Relaxed structures from a DFT study of interstitial Ru in YAl3N4 (Cm)

They can include metastable forms and reference structures, such as a clean host or a free molecule. Learned potentials proposed many of the starting structures, and made any amorphous part.

A periodic cell (Al54N72RuY18, charge +2), relaxed in r2SCAN:
145
Lattice="-6.4205 -3.2708 -10.0826 -5.9223 -11.4476 0.0128 -11.8446 6.5415 0.0256" pbc="T T T"
Y -18.297 -9.825 -10.023
Y -24.03 -8.144 -9.957
Y -18.169 -6.561 -9.994
Y -18.198 -3.314 -10.015
Y -18.173 0.045 -9.964
N -12.156 -13.002 -8.699
N -12.168 -9.798 -8.73
N -18.111 -8.198 -8.66
N -12.175 -6.556 -8.741
N -12.205 -3.293 -8.732
N -18.129 -1.659 -8.704
N -12.216 -0.043 -8.731
N -15.444 -9.822 -8.614
N -21.362 -8.143 -8.573
N -15.445 -6.551 -8.623
N -18.108 -4.916 -8.641
N -15.462 -3.294 -8.624
N -9.529 -1.62 -8.628
N -15.466 -0.031 -8.614
N -18.018 1.66 -8.594
N -9.508 -4.867 -8.512
N -9.481 -8.181 -8.401
N -21.312 -4.911 -8.439
Al -16.384 -8.189 -7.97
Al -10.517 -3.24 -7.953
Al -16.394 -1.674 -7.96
Al -10.5 -0.009 -8.013
Al -10.473 -13.047 -7.913
Al -10.504 -9.822 -7.902
Al -10.509 -6.526 -7.917
Al -16.382 -4.922 -7.927
Al -16.285 1.641 -7.882
Al -7.764 -1.599 -7.66
Al -13.661 -9.818 -7.608
Al -19.621 -8.125 -7.595
Al -13.662 -6.543 -7.609
Al -7.745 -4.881 -7.625
Al -13.686 -3.291 -7.611
Al -13.715 -0.067 -7.645
Al -19.55 -4.902 -7.486
Al -19.547 -1.657 -7.509
N -7.596 -6.504 -6.696
N -7.616 -3.245 -6.722
N -13.567 1.619 -6.743
N -13.544 -11.449 -6.617
N -13.541 -8.183 -6.643
N -13.556 -4.921 -6.63
N -13.602 -1.671 -6.616
N -19.465 -6.538 -6.536
N -19.431 -3.262 -6.516
N -11.082 -0.008 -6.159
N -11.067 -9.827 -6.07
N -16.947 -8.178 -6.108
N -11.067 -6.537 -6.088
N -16.926 -4.907 -6.052
N -11.063 -3.25 -6.106
N -16.956 -1.646 -6.098
N -5.1 -1.62 -6.082
N -16.696 1.636 -5.953
Al -6.068 -3.188 -5.697
Al -17.894 -0.058 -5.663
Al -11.905 1.64 -5.717
Al -11.942 -11.459 -5.562
Al -11.939 -8.182 -5.579
Al -17.822 -6.537 -5.565
Al -11.933 -4.898 -5.581
Al -11.962 -1.64 -5.623
Al -17.817 -3.271 -5.515
Y -9.095 -6.617 -5.052
Y -9.091 -3.26 -5.057
Y -9.165 0.031 -5.067
Y -9.137 -9.965 -4.986
Y -15.019 -8.132 -5.019
Y -14.989 -4.772 -4.958
Y -15.057 -1.344 -4.982
Ru -14.513 1.642 -5.019
Y -15.034 4.633 -4.944
N -6.634 -6.481 -3.764
N -9.27 -4.937 -3.772
N -6.654 -3.348 -3.777
N -9.053 -8.272 -3.71
N -14.912 -6.486 -3.685
N -14.916 -3.048 -3.663
N -9.041 -1.598 -3.725
N -8.944 1.65 -3.708
N -8.928 -11.64 -3.649
N -12.264 -8.178 -3.555
N -12.353 -4.867 -3.555
Y -4.92 -4.892 -3.636
N -12.239 -1.598 -3.558
N -12.177 1.641 -3.627
N -18.106 -6.554 -3.511
N -18.138 -3.244 -3.485
N -6.281 -0.05 -3.534
N -14.831 0.266 -3.495
N -14.8 3.014 -3.482
Al -7.347 -8.162 -2.987
Al -7.645 -4.922 -2.988
Al -7.336 -1.662 -3
Al -13.026 0.049 -2.976
Al -7.257 1.616 -2.951
Al -13.227 -6.539 -2.923
Al -19.079 -4.923 -2.863
Al -13.226 -3.205 -2.898
Al -12.993 3.246 -2.948
Al -10.508 -8.195 -2.585
Al -16.349 -6.511 -2.55
Al -10.635 -4.905 -2.588
Al -10.48 -1.636 -2.597
Al -4.491 -0.05 -2.561
Al -10.363 1.64 -2.562
Al -16.355 -3.214 -2.525
Al -3.573 -3.203 -1.858
Al -15.44 -0.06 -1.839
N -10.318 -9.845 -1.599
N -10.42 -6.55 -1.589
N -16.215 -4.873 -1.576
N -10.373 -3.258 -1.611
N -10.362 0.006 -1.607
N -10.364 3.271 -1.593
N -16.09 -1.692 -1.365
N -4.232 -1.568 -1.411
N -4.206 -4.896 -1.288
N -7.87 -8.126 -1.112
N -13.786 -6.572 -1.056
N -7.927 -4.908 -1.124
N -7.85 -1.655 -1.117
N -7.855 1.616 -1.087
N -13.678 -3.323 -0.993
N -1.79 0.087 -0.998
N -13.794 -0.04 -0.919
N -13.77 3.326 -0.903
Al -8.711 -9.766 -0.565
Al -8.797 -6.54 -0.576
Al -8.76 -3.261 -0.588
Al -8.725 -0.021 -0.577
Al -8.725 3.247 -0.562
Al -14.613 -4.928 -0.538
Al -2.704 -1.402 -0.305
Al -14.558 -1.834 -0.25
Al -2.654 -4.903 -0.147
Y -5.947 -8.149 -0.014
Y -5.996 -4.911 -0.001
Y -5.923 -1.648 -0.009
Y -5.909 1.611 -0.014

A periodic cell (Al54N72RuY18, atomic moments summing to 1.7 μB), relaxed in r2SCAN:
145
Lattice="-6.4205 -3.2708 -10.0826 -5.9223 -11.4476 0.0128 -11.8446 6.5415 0.0256" pbc="T T T"
Y -18.192 -6.532 -10.014
Ru -20.877 -6.485 -9.431
N -12.168 -6.591 -8.771
N -12.187 -3.285 -8.778
N -18.117 -1.636 -8.765
N -12.198 0.025 -8.778
N -12.318 -13.097 -8.652
N -12.161 -9.901 -8.725
N -9.52 -8.254 -8.651
N -18.096 -8.185 -8.679
N -18.093 -4.88 -8.677
N -9.521 -4.928 -8.651
N -18.125 1.692 -8.728
N -15.423 -9.824 -8.612
N -15.449 -6.546 -8.629
N -15.437 -3.254 -8.608
N -9.559 -1.641 -8.621
N -15.462 0.06 -8.607
Al -16.38 -8.193 -7.974
N -21.456 -8.089 -7.992
Al -10.462 -6.584 -8.026
N -21.457 -5.032 -7.97
Al -16.383 -4.887 -7.972
Al -10.49 -3.29 -8.024
Al -16.417 -1.617 -8.012
Al -10.495 0.009 -8.02
Al -10.508 -9.873 -7.87
Al -16.471 1.676 -7.886
Al -13.661 -6.569 -7.672
Al -13.666 -3.274 -7.671
Al -13.667 0.024 -7.652
Al -10.78 -13.106 -7.647
Al -13.663 -9.855 -7.627
Al -7.776 -4.89 -7.642
Al -19.599 -1.657 -7.637
Al -7.857 -1.64 -7.583
Al -19.543 -8.137 -7.494
Al -19.536 -4.951 -7.484
N -13.519 -8.187 -6.679
N -7.657 -6.558 -6.703
N -13.53 -4.927 -6.711
N -13.546 -1.634 -6.703
N -13.601 -11.431 -6.57
N -7.717 -3.297 -6.592
N -19.446 -3.25 -6.622
N -13.498 1.614 -6.625
N -19.336 -6.548 -6.496
N -11.025 -6.562 -6.159
N -11.079 -3.282 -6.177
N -11.054 -0.007 -6.169
N -16.908 -8.196 -6.102
N -16.922 -4.89 -6.095
N -16.979 -1.62 -6.143
N -11.076 -9.81 -6.025
N -17.076 1.619 -6.049
N -5.338 -1.648 -5.873
Al -11.92 -4.937 -5.692
Al -11.938 -1.631 -5.692
Al -11.922 -8.179 -5.612
Al -6.064 -6.558 -5.643
Al -17.85 -3.261 -5.631
Al -11.91 1.634 -5.622
Al -12.017 -11.416 -5.471
Al -17.782 -6.554 -5.536
Al -6.132 -3.308 -5.493
Y -14.985 -8.229 -5.052
Y -21.003 -6.531 -5.074
Y -14.985 -4.93 -5.076
Y -15.039 -1.6 -5.104
Y -15.078 1.696 -5.111
Y -9.085 -9.832 -5.016
Y -9.106 -6.559 -5.043
Y -9.213 -3.276 -4.999
Y -9.187 -0.005 -5.004
N -14.86 -3.253 -3.77
N -14.898 0.057 -3.771
N -8.971 -11.488 -3.683
N -8.972 -8.184 -3.671
N -14.89 -6.577 -3.726
N -12.202 -4.94 -3.654
N -8.993 -4.93 -3.689
N -12.196 -1.612 -3.661
N -8.978 -1.633 -3.669
N -8.987 1.627 -3.655
N -14.924 3.29 -3.709
N -12.225 -8.196 -3.57
N -18.154 -6.582 -3.566
N -6.375 -6.526 -3.638
N -18.218 -3.282 -3.65
N -12.201 1.655 -3.602
N -6.354 -3.287 -3.499
N -6.333 0.021 -3.483
Al -13.085 -3.272 -3.138
Al -13.164 0.062 -3.069
Al -13.161 -6.595 -3.024
Al -13.22 3.266 -2.971
Al -7.262 -8.173 -2.945
Al -19.106 -4.942 -2.931
Al -7.306 -4.908 -2.934
Al -7.292 -1.631 -2.916
Al -7.293 1.631 -2.913
Al -16.484 -3.273 -2.806
Al -16.431 -6.609 -2.674
Al -16.46 0.071 -2.731
Al -10.448 -8.195 -2.573
Al -10.45 -4.938 -2.573
Al -4.55 -3.26 -2.602
Al -10.453 -1.631 -2.565
Al -4.527 -0.004 -2.583
Al -10.472 1.636 -2.561
N -16.345 -4.906 -1.859
N -16.363 -1.619 -1.895
N -4.445 -4.921 -1.654
N -10.275 -9.82 -1.586
N -10.336 -6.566 -1.569
N -10.336 -3.286 -1.62
N -4.392 -1.634 -1.604
N -10.374 -0.004 -1.563
N -10.359 3.283 -1.597
N -13.635 -3.277 -1.33
N -13.767 -6.551 -1.181
Al -14.641 -4.907 -1.172
Al -14.648 -1.622 -1.226
N -13.769 0.017 -1.234
N -7.842 -4.926 -1.069
N -7.86 -1.63 -1.058
N -1.821 -0.015 -1.072
N -7.855 1.654 -1.05
N -13.769 3.243 -1.096
N -7.737 -8.185 -1.047
Al -8.72 -3.285 -0.575
Al -2.777 -1.635 -0.586
Al -14.674 1.615 -0.619
Al -8.749 3.289 -0.576
Al -8.66 -9.822 -0.546
Al -8.703 -6.574 -0.542
Al -8.746 0.006 -0.539
Y -5.725 -8.253 -0.012
Y -11.882 -6.501 0.005
Y -5.9 -4.98 0.003
Y -17.6 -4.854 0.009
Y -5.903 -1.668 -0.016
Y -11.921 -0.023 0.011
Y -5.883 1.638 -0.019
Y -11.854 3.302 0.014

A periodic cell (Al54N72RuY18, atomic moments summing to 1.8 μB), relaxed in r2SCAN:
145
Lattice="-6.4205 -3.2708 -10.0826 -5.9223 -11.4476 0.0128 -11.8446 6.5415 0.0256" pbc="T T T"
Y -12.167 -11.455 -10.026
Y -18.359 -6.494 -10.01
Y -18.332 -3.291 -10.022
N -21.748 -4.545 -9.144
N -12.304 -9.741 -8.755
N -12.159 -3.284 -8.757
N -12.19 0.009 -8.752
N -12.312 -13.168 -8.723
N -18.078 -8.169 -8.733
N -12.15 -6.544 -8.745
N -17.821 -4.88 -8.721
N -18.054 -1.645 -8.702
N -18.134 1.615 -8.733
N -15.473 -9.819 -8.61
N -21.396 -8.295 -8.562
N -9.482 -8.138 -8.605
N -15.34 -6.583 -8.606
N -9.511 -4.903 -8.646
N -15.324 -3.241 -8.596
N -9.557 -1.641 -8.63
N -15.427 -0.019 -8.597
Al -10.574 -9.711 -8.055
Ru -20.623 -5.657 -8.099
Al -16.139 -4.907 -8.061
Al -16.378 -8.178 -7.981
Al -10.455 -6.53 -8.003
Al -10.473 -3.286 -8.007
Al -16.348 -1.642 -7.957
Al -10.494 0 -7.997
Al -16.44 1.556 -7.981
Al -10.774 -13.427 -7.802
Al -13.732 -9.808 -7.631
Al -19.543 -8.234 -7.617
Al -13.611 -6.576 -7.621
Al -7.772 -4.907 -7.638
Al -13.601 -3.256 -7.618
Al -7.845 -1.653 -7.621
Al -19.541 -1.595 -7.589
Al -13.657 -0.004 -7.636
Al -18.679 -4.734 -7.124
N -13.561 -4.918 -6.654
N -13.507 -1.627 -6.659
N -13.598 -11.446 -6.647
N -13.547 -8.18 -6.621
N -19.321 -6.582 -6.607
N -7.611 -6.52 -6.647
N -7.715 -3.302 -6.62
N -13.508 1.617 -6.634
N -19.227 -3.079 -6.471
N -11.081 -9.822 -6.158
N -16.915 -8.206 -6.095
N -11.038 -6.551 -6.126
N -17.054 -4.882 -6.09
N -11.084 -3.291 -6.146
N -16.84 -1.544 -6.059
N -11.031 -0.01 -6.127
N -17.012 1.655 -6.109
N -5.325 -1.728 -6.004
Al -11.994 -11.452 -5.607
Al -11.933 -8.19 -5.61
Al -6.006 -6.517 -5.61
Al -11.941 -4.932 -5.612
Al -11.917 -1.636 -5.63
Al -11.91 1.617 -5.599
Al -17.807 -6.65 -5.471
Al -6.134 -3.334 -5.52
Al -17.738 -3.076 -5.384
Y -9.097 -9.845 -5.161
Y -21.029 -6.522 -5.15
Y -15.075 -4.945 -5.058
Y -15.057 1.673 -5.075
Y -14.996 -8.211 -4.989
Y -9.102 -6.581 -5.027
Y -9.201 -3.288 -5.009
Y -14.921 -1.61 -4.99
Y -9.127 -0.02 -5.007
N -8.998 -11.471 -3.772
N -8.976 -8.257 -3.714
N -14.916 -6.548 -3.671
N -9.024 -4.933 -3.689
N -14.915 -3.32 -3.728
N -9.025 -1.653 -3.656
N -14.902 0.076 -3.71
N -14.928 3.327 -3.735
N -12.254 -8.192 -3.576
N -6.364 -6.532 -3.611
N -12.239 -4.93 -3.583
N -12.264 -1.636 -3.601
N -6.342 -0.007 -3.574
N -8.994 1.607 -3.65
N -12.221 1.661 -3.587
N -18.14 -6.557 -3.528
N -18.146 -3.283 -3.503
N -6.371 -3.305 -3.535
Al -19.155 -4.92 -2.959
Al -13.198 -3.311 -2.975
Al -13.184 0.054 -2.985
Al -13.235 3.279 -2.961
Al -7.28 -8.195 -2.916
Al -13.203 -6.551 -2.939
Al -7.329 -4.922 -2.945
Al -7.312 -1.648 -2.936
Al -7.281 1.618 -2.933
Al -16.435 0.031 -2.651
Al -10.462 -8.217 -2.612
Al -10.483 -4.935 -2.562
Al -16.39 -3.293 -2.596
Al -4.557 -3.265 -2.624
Al -4.538 -0.01 -2.629
Al -10.478 1.637 -2.553
Al -16.379 -6.55 -2.543
Al -10.505 -1.641 -2.547
N -16.32 -1.621 -1.77
N -10.332 -9.832 -1.613
N -10.328 -6.592 -1.613
N -16.275 -4.906 -1.576
N -4.439 -4.906 -1.64
N -10.417 -3.293 -1.561
N -4.447 -1.64 -1.629
N -10.34 3.274 -1.569
N -10.393 0.005 -1.548
N -13.806 -3.272 -1.154
N -13.746 0.044 -1.174
N -13.762 -6.538 -1.069
N -7.898 -4.917 -1.095
N -7.885 -1.646 -1.072
N -1.96 -0.015 -1.143
N -7.84 1.633 -1.071
N -13.785 3.269 -1.1
N -7.776 -8.19 -1.049
Al -14.696 -1.572 -0.817
Al -8.717 -9.805 -0.579
Al -8.712 -6.58 -0.561
Al -14.671 -4.907 -0.569
Al -8.772 -3.29 -0.572
Al -2.836 -1.644 -0.606
Al -8.743 0.01 -0.557
Al -14.67 1.627 -0.598
Al -8.723 3.269 -0.55
Y -0.053 -0.042 -0.054
Y -11.814 -6.533 -0.004
Y -5.963 -4.877 -0.048
Y -5.936 -1.641 -0.009
Y -5.895 1.633 -0.004
Y -11.864 3.24 0.011

A periodic cell (Al27N36RuY9, atomic moments summing to 1.7 μB), relaxed in r2SCAN:
73
Lattice="0 -9.8123 0 9.1326 0 5.0285 -8.6343 -4.9061 5.0669" pbc="T T T"
N 0.155 -8.176 1.173
N 0.146 -5.044 1.183
N 0.216 -1.711 1.182
Al 1.919 -1.753 1.939
Al 1.837 -8.206 1.98
Al 1.838 -5.006 1.974
Al -1.318 -1.683 2.235
Al -1.335 -8.199 2.289
Al -1.326 -5.027 2.325
Al 4.407 -6.542 2.58
N -1.197 -9.868 3.163
N -1.308 -3.331 3.164
N -1.221 -6.635 3.372
N 4.667 -1.633 3.426
N 4.609 -8.225 3.487
N 4.561 -4.884 3.579
N 1.341 -1.851 3.741
N 1.264 -8.283 3.824
N 1.242 -5.058 3.767
Al 0.442 -9.984 4.012
N -4.445 -9.783 4.02
N -4.507 -6.57 3.992
N -4.566 -3.278 3.997
Al 0.334 -3.447 4.107
N 7.087 -3.224 4.058
N 6.93 -6.503 4.156
Al 0.391 -6.649 4.329
Al -5.381 -8.184 4.538
Al 6.216 -8.205 4.513
Al 6.277 -1.578 4.457
Al -5.356 -4.996 4.603
Al 6.15 -4.842 4.644
Al -5.286 -11.372 4.711
Y -2.472 -9.824 4.993
Y -2.458 -13.024 5.115
Y 3.186 -11.436 5.082
Y 3.11 -8.192 5.084
Y -2.611 -6.592 5.079
Y 2.989 -4.821 5.139
N -0.108 -3.53 5.947
Ru 0.426 -11.355 6.132
N -2.877 -11.353 6.443
N 3.434 -9.797 6.438
N 3.385 -6.511 6.362
N -2.637 -4.913 6.375
N 3.647 -3.221 6.388
N 6.077 -1.582 6.435
N -5.756 -8.266 6.481
N -2.525 -8.257 6.454
N 6.014 -8.189 6.49
N -5.808 -4.959 6.505
N -5.82 -11.499 6.576
N 0.13 -6.585 6.571
N 6.049 -4.955 6.554
Al -0.876 -4.912 7.045
Al 5.143 -9.81 7.145
Al 5.085 -6.553 7.125
Al 5.338 -3.262 7.132
Al -0.895 -8.12 7.311
N 0.109 -9.758 7.358
Al -1.431 -11.046 7.486
Al -4.09 -4.918 7.517
Al -4.053 -8.223 7.554
Al 1.982 -6.533 7.552
Al 2.095 -9.801 7.699
Al 2.816 -3.22 7.969
N 2.215 -4.893 8.518
N 2.182 -8.118 8.552
N 2.318 -11.407 8.665
N -1.428 -14.661 8.945
Y 0.462 -11.505 9.822
Y 0.503 -8.28 9.965
Y 0.556 -4.947 9.962

A periodic cell (Al54N72RuY18, atomic moments summing to 1.7 μB), relaxed in r2SCAN:
145
Lattice="-6.4205 -3.2708 -10.0826 -5.9223 -11.4476 0.0128 -11.8446 6.5415 0.0256" pbc="T T T"
Y -12.389 -8.231 -10.031
Y -12.361 -4.976 -10.008
N -18.065 -8.197 -8.839
N -18.086 -4.859 -8.807
N -18.124 -1.63 -8.799
N -12.194 -0.121 -8.836
N -12.169 -13.134 -8.733
N -15.419 -9.89 -8.703
N -12.201 -9.879 -8.704
N -21.385 -8.203 -8.67
N -15.415 -6.571 -8.669
N -12.185 -6.61 -8.677
N -21.381 -4.896 -8.666
N -12.193 -3.306 -8.71
N -18.08 1.551 -8.744
N -9.54 -8.22 -8.574
N -15.406 -3.307 -8.611
N -9.499 -1.687 -8.62
N -15.421 -0.061 -8.593
N -9.543 -4.907 -8.501
Al -16.336 -8.254 -8.126
Al -10.468 -0.104 -8.089
Al -10.494 -9.84 -7.979
Al -22.297 -6.565 -7.994
Al -16.389 -4.92 -8.046
Al -16.432 -1.666 -8.02
Al -16.371 1.588 -7.96
Al -10.487 -6.583 -7.946
Al -10.498 -3.289 -7.948
Al -19.629 -8.239 -7.806
Al -19.614 -4.892 -7.743
Al -13.677 -0.089 -7.701
Al -13.677 -9.877 -7.6
Al -13.677 -6.589 -7.587
Al -7.706 -4.944 -7.63
Al -13.662 -3.31 -7.588
Al -19.574 -1.656 -7.632
Al -7.721 -1.687 -7.632
N -19.513 -6.58 -6.895
N -13.598 1.586 -6.887
N -7.584 -6.572 -6.655
N -19.483 -3.318 -6.656
N -7.545 -3.318 -6.651
N -13.556 -11.514 -6.6
N -13.588 -8.23 -6.607
N -13.563 -4.949 -6.603
N -13.552 -1.673 -6.639
N -16.917 -8.347 -6.338
N -11.038 -0.122 -6.292
N -16.98 -4.985 -6.209
N -16.994 -1.698 -6.159
N -11.048 -9.849 -6.11
N -11.051 -6.578 -6.096
N -11.039 -3.307 -6.097
N -5.048 -1.652 -6.146
N -16.847 1.607 -6.082
Al -17.853 -6.685 -6.042
Al -11.966 1.481 -5.96
Al -11.915 -11.5 -5.608
Al -11.94 -8.208 -5.605
Al -11.929 -4.937 -5.581
Al -17.867 -3.336 -5.647
Al -5.927 -3.306 -5.616
Al -11.934 -1.676 -5.634
Al -17.81 -0.004 -5.605
Y -20.835 -6.557 -5.089
Y -9.093 -6.569 -5.057
Y -9.065 -3.246 -5.061
Y -15.077 -1.608 -5.064
Y -9.209 0.061 -5.067
Y -9.109 -9.869 -5.035
Y -15.126 -8.145 -4.984
Y -15.095 -4.922 -5.013
Y -14.791 1.722 -4.978
N -12.416 1.397 -4.12
Ru -11.945 3.374 -3.968
N -8.898 -11.519 -3.666
N -8.915 -8.22 -3.727
N -8.968 -4.905 -3.747
N -14.872 -3.249 -3.722
N -8.96 -1.57 -3.736
N -14.956 0.027 -3.714
N -8.737 1.662 -3.747
N -12.121 -8.164 -3.568
N -14.82 -6.513 -3.63
N -6.31 -6.547 -3.606
N -12.197 -4.901 -3.563
N -6.385 -3.269 -3.577
N -12.205 -1.636 -3.586
N -6.198 -0.038 -3.579
N -15.17 3.375 -3.623
N -18.11 -3.301 -3.548
Al -13.208 0.004 -3.059
Al -7.053 1.628 -3.051
Al -7.223 -8.194 -2.974
Al -7.285 -4.921 -2.977
Al -13.17 -3.258 -2.972
Al -7.271 -1.612 -2.97
Al -13.117 -6.534 -2.931
Al -7.271 -11.372 -2.796
N -18.17 -6.478 -2.757
Al -10.385 -8.179 -2.609
Al -10.433 -4.899 -2.629
Al -16.328 -3.254 -2.573
Al -10.433 -1.614 -2.623
Al -16.412 0.028 -2.592
Al -4.473 -0.042 -2.572
Al -13.752 3.697 -2.559
Al -4.732 -3.261 -2.536
Al -16.213 -6.519 -2.399
Al -9.626 1.658 -2.185
N -10.273 -6.54 -1.668
N -10.297 -3.257 -1.657
N -10.317 -9.805 -1.614
N -4.499 -4.912 -1.569
N -16.253 -1.612 -1.618
N -10.221 -0.01 -1.585
N -16.146 -4.831 -1.542
N -4.446 -1.605 -1.505
N -10.126 3.288 -1.465
N -7.799 -8.198 -1.106
N -7.836 -4.925 -1.122
N -13.714 -3.212 -1.101
N -7.803 -1.676 -1.098
N -13.775 0.066 -1.139
N -7.908 1.597 -1.138
N -13.671 -6.503 -1.038
N -1.962 0.038 -0.965
N -2.136 -3.227 -0.827
Al -8.683 -6.573 -0.627
Al -8.707 -3.3 -0.621
Al -14.637 -1.597 -0.615
Al -8.723 -9.794 -0.52
Al -14.572 -4.852 -0.544
Al -2.893 -4.921 -0.513
Al -8.685 -0.122 -0.481
Al -2.894 -1.553 -0.356
Al -8.612 3.351 -0.41
Y -11.832 0.025 -0.096
Y -5.941 1.522 -0.074
Y -11.856 3.262 -0.116
Y -5.871 -8.225 0
Y -11.723 -6.602 -0.033
Y -11.787 -3.255 -0.045
Y -11.779 6.49 0.004

A periodic cell (Al54N72RuY18, charge -2), relaxed in r2SCAN:
145
Lattice="-6.4205 -3.2708 -10.0826 -5.9223 -11.4476 0.0128 -11.8446 6.5415 0.0256" pbc="T T T"
Y -18.375 -6.527 -10.022
Ru -20.95 -6.271 -9.468
N -12.115 -6.621 -8.791
N -12.147 -3.302 -8.807
N -18.093 -1.661 -8.805
N -12.154 0.017 -8.806
N -12.113 -9.94 -8.729
N -9.481 -8.27 -8.671
N -18.047 -8.18 -8.687
N -18.011 -4.905 -8.666
N -9.491 -4.932 -8.667
N -18.106 1.672 -8.744
N -12.304 -13.124 -8.649
N -15.381 -9.827 -8.626
N -15.366 -6.553 -8.614
N -15.388 -3.257 -8.606
N -9.529 -1.644 -8.635
N -15.438 0.051 -8.603
Al -16.342 -8.175 -7.992
Al -10.414 -6.606 -8.038
Al -16.329 -4.911 -7.984
Al -10.455 -3.295 -8.039
Al -16.399 -1.635 -8.038
Al -10.455 0.01 -8.035
Al -16.472 1.664 -7.867
Al -10.469 -9.927 -7.848
N -21.441 -8.148 -7.767
Al -13.606 -6.582 -7.684
N -21.443 -5.08 -7.73
Al -7.753 -4.903 -7.652
Al -13.621 -3.277 -7.687
Al -19.564 -1.68 -7.657
Al -13.621 0.025 -7.671
Al -10.758 -13.166 -7.625
Al -13.623 -9.867 -7.641
Al -7.832 -1.646 -7.584
Al -19.535 -8.127 -7.531
Al -19.506 -4.998 -7.51
N -13.467 -8.195 -6.689
N -7.652 -6.582 -6.722
N -13.47 -4.935 -6.739
N -13.495 -1.636 -6.736
N -13.419 1.601 -6.659
N -13.588 -11.431 -6.567
N -19.385 -3.266 -6.649
N -7.727 -3.316 -6.593
N -19.26 -6.575 -6.494
N -10.978 -6.565 -6.162
N -11.051 -3.282 -6.195
N -16.966 -1.616 -6.173
N -11.006 -0.01 -6.19
N -16.836 -8.198 -6.113
N -16.868 -4.898 -6.1
N -11.061 -9.803 -6
N -17.117 1.6 -6.04
N -5.385 -1.664 -5.851
Al -11.881 -4.938 -5.7
Al -11.907 -1.623 -5.708
Al -11.888 -8.173 -5.605
Al -6.062 -6.571 -5.647
Al -17.799 -3.274 -5.649
Al -11.861 1.646 -5.648
Al -12.003 -11.417 -5.466
Al -17.722 -6.559 -5.539
Al -6.145 -3.318 -5.482
Y -21.002 -6.48 -5.181
Y -15.017 -1.549 -5.162
Y -15.066 1.795 -5.229
Y -9.035 -9.825 -5.058
Y -14.931 -8.235 -5.054
Y -14.936 -4.942 -5.109
Y -9.064 -6.542 -5.03
Y -9.211 -3.259 -4.99
Y -9.168 0.002 -4.992
N -14.853 -3.229 -3.893
N -14.892 0.152 -3.878
N -14.912 3.348 -3.765
N -8.942 -11.478 -3.716
N -8.937 -8.185 -3.684
N -14.859 -6.58 -3.739
N -6.383 -6.507 -3.656
N -12.19 -4.921 -3.675
N -8.993 -4.905 -3.674
N -18.179 -3.273 -3.667
N -12.183 -1.581 -3.702
N -12.205 -8.179 -3.561
N -18.107 -6.563 -3.571
N -8.982 -1.623 -3.646
N -8.967 1.631 -3.641
N -12.158 1.698 -3.643
N -6.361 -3.275 -3.491
N -6.321 0.034 -3.471
Al -13.113 -3.238 -3.171
Al -13.164 0.127 -3.145
Al -13.153 -6.566 -3.006
Al -19.068 -4.927 -2.957
Al -13.206 3.305 -3.022
Al -7.215 -8.172 -2.949
Al -7.3 -4.892 -2.923
Al -7.29 -1.62 -2.906
Al -7.275 1.644 -2.903
Al -16.408 -3.246 -2.833
Al -16.427 0.115 -2.798
Al -16.383 -6.573 -2.672
Al -10.415 -8.185 -2.585
Al -10.457 -4.909 -2.561
Al -4.528 -3.225 -2.645
Al -4.491 0.011 -2.605
Al -10.462 1.656 -2.558
Al -10.468 -1.62 -2.545
N -16.326 -1.56 -1.986
N -16.292 -4.877 -1.867
N -4.44 -4.88 -1.691
N -10.233 -9.807 -1.597
N -10.299 -6.56 -1.582
N -10.372 -3.273 -1.578
N -4.373 -1.609 -1.617
N -10.327 3.307 -1.596
N -10.383 0.018 -1.543
N -13.708 -3.215 -1.441
N -13.74 0.134 -1.355
N -13.745 -6.518 -1.167
Al -14.617 -1.52 -1.192
N -7.823 -4.91 -1.059
N -7.859 -1.624 -1.05
N -1.787 0.001 -1.092
N -13.753 3.287 -1.139
N -7.667 -8.179 -1.05
Al -14.614 -4.826 -1.037
N -7.837 1.666 -1.042
Al -14.649 1.654 -0.69
Al -8.609 -9.803 -0.558
Al -8.66 -6.577 -0.55
Al -2.751 -1.611 -0.607
Al -8.72 3.315 -0.572
Al -8.742 -3.278 -0.548
Al -8.744 0.016 -0.53
Y -5.586 -8.289 -0.023
Y -11.842 -6.485 -0.002
Y -5.862 -5.016 -0.01
Y -17.555 -4.865 -0.003
Y -5.889 -1.693 -0.031
Y -11.984 -0.08 0.01
Y -5.85 1.629 -0.04
Y -11.847 3.287 -0.012
